Relaxed structures: Fm-3m CaS(100) on R-3m NaInSe2(10-14)

2 cells of CaS(100) on 1 of NaInSe2(10-14), with [011] along [1-210]; the film is strained by +3.1% and −1.0% in the plane and −0.2% along its normal. The learned potential PET-MAD placed the film on the substrate, for up to three pairs of terminations. DFT then relaxed up to 6 Å on each side of the interface, with the rest of the substrate held and the rest of the film rigid, and the same atoms of each slab alone.

The interface (14 Ca, 8 In, 8 Na, 14 S and 16 Se atoms), relaxed in r2SCAN+rVV10:
60
Lattice="3.9795 0 0 0 8.2879 0 0 0 53.76" pbc="T T F"
Se 0.006 5.413 6.791
Na 1.995 3.137 7.004
Se 3.978 0.827 7.119
In 1.994 7.156 7.288
Na 0 5.081 9.823
In 0.001 0.967 9.882
Se 1.989 7.309 9.938
Se 1.99 2.865 9.988
Se 0 0.954 12.67
In 1.99 2.878 12.768
Na 1.99 7.022 12.768
Se 0 4.801 12.867
Se 1.99 2.865 15.538
Na 0 0.645 15.637
In 0 4.789 15.637
Se 1.99 6.712 15.735
Se 0 4.776 18.406
Na 1.99 2.556 18.505
In 1.99 6.699 18.505
Se 0 0.335 18.604
Se 1.99 6.687 21.274
In 0 0.322 21.373
Na 0 4.466 21.373
Se 1.99 2.246 21.472
Se 0 0.34 24.166
In 1.99 2.261 24.227
Na 1.99 6.385 24.232
Se 0 4.143 24.331
Se 1.99 2.305 27.055
In 0 4.249 27.146
Se 1.99 6.102 27.107
Na 0 0.04 27.173
S 0.002 4.173 29.916
S 0.002 0.048 30.008
Ca 1.992 2.073 30.002
Ca 1.992 6.294 30.001
Ca 0.003 0.044 32.808
S 1.993 2.128 32.807
Ca 0.003 4.187 32.803
S 1.993 6.247 32.81
S 0.004 0.044 35.631
Ca 1.994 2.116 35.631
S 0.004 4.188 35.631
Ca 1.994 6.26 35.631
Ca 0.004 0.044 38.468
S 1.994 2.116 38.468
Ca 0.004 4.188 38.468
S 1.994 6.26 38.468
S 0.004 0.044 41.305
Ca 1.994 2.116 41.305
S 0.004 4.188 41.305
Ca 1.994 6.26 41.305
S 1.994 2.115 44.117
S 1.994 6.259 44.117
Ca 0.006 0.043 44.152
Ca 0.006 4.187 44.152
Ca 1.997 2.113 46.897
Ca 1.997 6.257 46.897
S 0.007 0.042 46.98
S 0.007 4.186 46.98

The strained slab of Fm-3m CaS(100) alone (14 Ca and 14 S atoms), relaxed in r2SCAN+rVV10:
28
Lattice="3.9795 0 0 0 8.2879 0 0 0 30.24" pbc="T T F"
S 0.009 0.049 6.608
S 0.009 4.192 6.608
Ca 2 2.119 6.693
Ca 2 6.262 6.692
Ca 0.009 0.049 9.436
Ca 0.009 4.193 9.436
S 1.997 2.122 9.47
S 1.997 6.266 9.468
S 0.007 0.051 12.283
Ca 1.996 2.123 12.283
S 0.007 4.194 12.283
Ca 1.996 6.266 12.283
Ca 0.007 0.051 15.12
S 1.996 2.123 15.12
Ca 0.007 4.194 15.12
S 1.996 6.266 15.12
S 0.007 0.051 17.958
Ca 1.996 2.123 17.958
S 0.007 4.194 17.958
Ca 1.996 6.266 17.958
Ca 0.009 0.05 20.805
S 1.997 2.122 20.77
Ca 0.009 4.194 20.805
S 1.997 6.266 20.77
Ca 2 2.12 23.55
Ca 2 6.263 23.55
S 0.01 0.049 23.632
S 0.01 4.193 23.632
